Relaxed structures: Fm-3m CaSe(100) on P63/mmc BN(0001)

3 cells of CaSe(100) on 10 of BN(0001), with [011] along [1-100]; the film is strained by +3.5% and −0.4% in the plane and −0.4% along its normal. The learned potential PET-MAD placed the film on the substrate, for up to three pairs of terminations. DFT then relaxed up to 6 Å on each side of the interface, with the rest of the substrate held and the rest of the film rigid, and the same atoms of each slab alone.

The interface (60 B, 21 Ca, 60 N and 21 Se atoms), relaxed in r2SCAN+rVV10:
162
Lattice="0 4.3341 0 -12.5114 0 0 0 0 51.2" pbc="T T F"
N -11.244 0.723 6.672
N -8.742 0.723 6.672
N -6.239 0.723 6.672
N -3.737 0.723 6.672
N -1.235 0.723 6.672
B -12.495 1.445 6.673
B -9.992 1.445 6.673
B -7.49 1.445 6.673
B -4.988 1.445 6.673
B -2.486 1.445 6.673
N -12.495 2.89 6.672
N -9.993 2.89 6.672
N -7.49 2.89 6.672
N -4.988 2.89 6.672
N -2.486 2.89 6.672
B -11.244 3.612 6.673
B -8.741 3.612 6.673
B -6.239 3.612 6.673
B -3.737 3.612 6.673
B -1.234 3.612 6.673
B -11.27 0.713 9.996
B -8.768 0.713 9.996
B -6.265 0.713 9.996
B -3.763 0.713 9.996
B -1.261 0.713 9.996
N -10.019 1.436 9.995
N -7.517 1.436 9.995
N -5.014 1.436 9.995
N -2.512 1.436 9.995
N -0.01 1.436 9.995
B -10.019 2.88 9.996
B -7.516 2.88 9.996
B -5.014 2.88 9.996
B -2.512 2.88 9.996
B -0.01 2.88 9.996
N -11.27 3.603 9.995
N -8.768 3.603 9.995
N -6.266 3.603 9.995
N -3.763 3.603 9.995
N -1.261 3.603 9.995
N -11.26 0.722 13.364
N -8.758 0.722 13.364
N -6.256 0.722 13.364
N -3.753 0.722 13.364
N -1.251 0.722 13.364
B -10.009 1.445 13.364
B -7.507 1.445 13.364
B -5.005 1.445 13.364
B -2.502 1.445 13.364
B 0 1.445 13.364
N -10.009 2.889 13.364
N -7.507 2.889 13.364
N -5.005 2.889 13.364
N -2.502 2.889 13.364
N 0 2.889 13.364
B -11.26 3.612 13.364
B -8.758 3.612 13.364
B -6.256 3.612 13.364
B -3.753 3.612 13.364
B -1.251 3.612 13.364
B -11.26 0.722 16.6
B -8.758 0.722 16.6
B -6.256 0.722 16.6
B -3.753 0.722 16.6
B -1.251 0.722 16.6
N -10.009 1.445 16.6
N -7.507 1.445 16.6
N -5.005 1.445 16.6
N -2.502 1.445 16.6
N 0 1.445 16.6
B -10.009 2.889 16.6
B -7.507 2.889 16.6
B -5.005 2.889 16.6
B -2.502 2.889 16.6
B 0 2.889 16.6
N -11.26 3.612 16.6
N -8.758 3.612 16.6
N -6.256 3.612 16.6
N -3.753 3.612 16.6
N -1.251 3.612 16.6
N -11.255 0.717 19.918
N -8.752 0.717 19.931
N -6.249 0.716 19.944
N -3.748 0.717 19.944
N -1.246 0.715 19.931
B -12.506 1.439 19.922
B -10.003 1.439 19.922
B -7.501 1.438 19.938
B -4.999 1.439 19.942
B -2.497 1.439 19.937
N -12.506 2.883 19.92
N -10.004 2.884 19.921
N -7.502 2.883 19.936
N -4.999 2.884 19.945
N -2.498 2.883 19.936
B -11.255 3.607 19.92
B -8.753 3.606 19.929
B -6.251 3.606 19.943
B -3.748 3.606 19.942
B -1.246 3.605 19.929
B -11.258 0.689 23.226
B -8.754 0.691 23.222
B -1.251 0.693 23.223
N -12.509 1.415 23.247
N -10.006 1.413 23.246
N -7.505 1.415 23.236
N -2.5 1.415 23.237
B -12.507 2.863 23.224
B -10.009 2.861 23.224
B -7.503 2.861 23.249
N -11.258 3.583 23.179
N -8.757 3.582 23.228
N -6.252 3.583 23.23
N -3.752 3.583 23.232
N -1.248 3.584 23.229
B -6.256 0.691 23.258
B -3.748 0.691 23.258
N -5.002 1.414 23.317
B -5.002 2.864 23.265
B -2.501 2.862 23.25
Se -11.251 3.053 26.758
Se -7.081 3.054 26.766
Se -2.908 3.054 26.765
Ca -9.167 0.886 26.871
Ca -4.995 0.891 26.87
Ca -0.822 0.886 26.87
Se -9.165 0.88 29.75
Se -4.994 0.881 29.75
Se -0.822 0.88 29.749
Ca -11.249 3.047 29.723
Ca -7.079 3.047 29.723
Ca -2.908 3.047 29.723
Ca -9.164 0.88 32.678
Ca -4.993 0.88 32.678
Ca -0.823 0.88 32.678
Se -11.249 3.047 32.678
Se -7.079 3.047 32.678
Se -2.908 3.047 32.678
Se -9.164 0.88 35.627
Se -4.993 0.88 35.627
Se -0.823 0.88 35.627
Ca -11.249 3.047 35.627
Ca -7.079 3.047 35.627
Ca -2.908 3.047 35.627
Ca -9.164 0.88 38.576
Ca -4.993 0.88 38.576
Ca -0.823 0.88 38.576
Se -11.249 3.047 38.576
Se -7.079 3.047 38.576
Se -2.908 3.047 38.576
Se -9.166 0.879 41.498
Se -4.995 0.879 41.498
Se -0.825 0.879 41.498
Ca -11.247 3.048 41.541
Ca -7.077 3.048 41.541
Ca -2.906 3.048 41.541
Ca -9.162 0.879 44.377
Ca -4.992 0.879 44.377
Ca -0.822 0.879 44.377
Se -11.249 3.046 44.488
Se -7.078 3.046 44.488
Se -2.908 3.046 44.488

The strained slab of Fm-3m CaSe(100) alone (21 Ca and 21 Se atoms), relaxed in r2SCAN+rVV10:
42
Lattice="0 4.3341 0 -12.5114 0 0 0 0 32" pbc="T T F"
Se -11.247 3.033 7.14
Se -7.077 3.035 7.139
Se -2.906 3.034 7.14
Ca -9.159 0.862 7.252
Ca -4.99 0.867 7.251
Ca -0.82 0.866 7.251
Se -9.163 0.867 10.128
Se -4.993 0.868 10.128
Se -0.822 0.868 10.127
Ca -11.247 3.034 10.086
Ca -7.076 3.035 10.086
Ca -2.907 3.034 10.085
Ca -9.161 0.868 13.051
Ca -4.99 0.868 13.051
Ca -0.82 0.868 13.051
Se -11.246 3.035 13.051
Se -7.076 3.035 13.051
Se -2.905 3.035 13.051
Se -9.161 0.868 16
Se -4.99 0.868 16
Se -0.82 0.868 16
Ca -11.246 3.035 16
Ca -7.076 3.035 16
Ca -2.905 3.035 16
Ca -9.161 0.868 18.949
Ca -4.99 0.868 18.949
Ca -0.82 0.868 18.949
Se -11.246 3.035 18.949
Se -7.076 3.035 18.949
Se -2.905 3.035 18.949
Se -9.163 0.868 21.871
Se -4.993 0.868 21.871
Se -0.822 0.868 21.871
Ca -11.245 3.036 21.914
Ca -7.074 3.036 21.914
Ca -2.904 3.036 21.914
Ca -9.16 0.867 24.75
Ca -4.989 0.867 24.75
Ca -0.819 0.867 24.75
Se -11.246 3.034 24.861
Se -7.076 3.034 24.861
Se -2.905 3.034 24.861
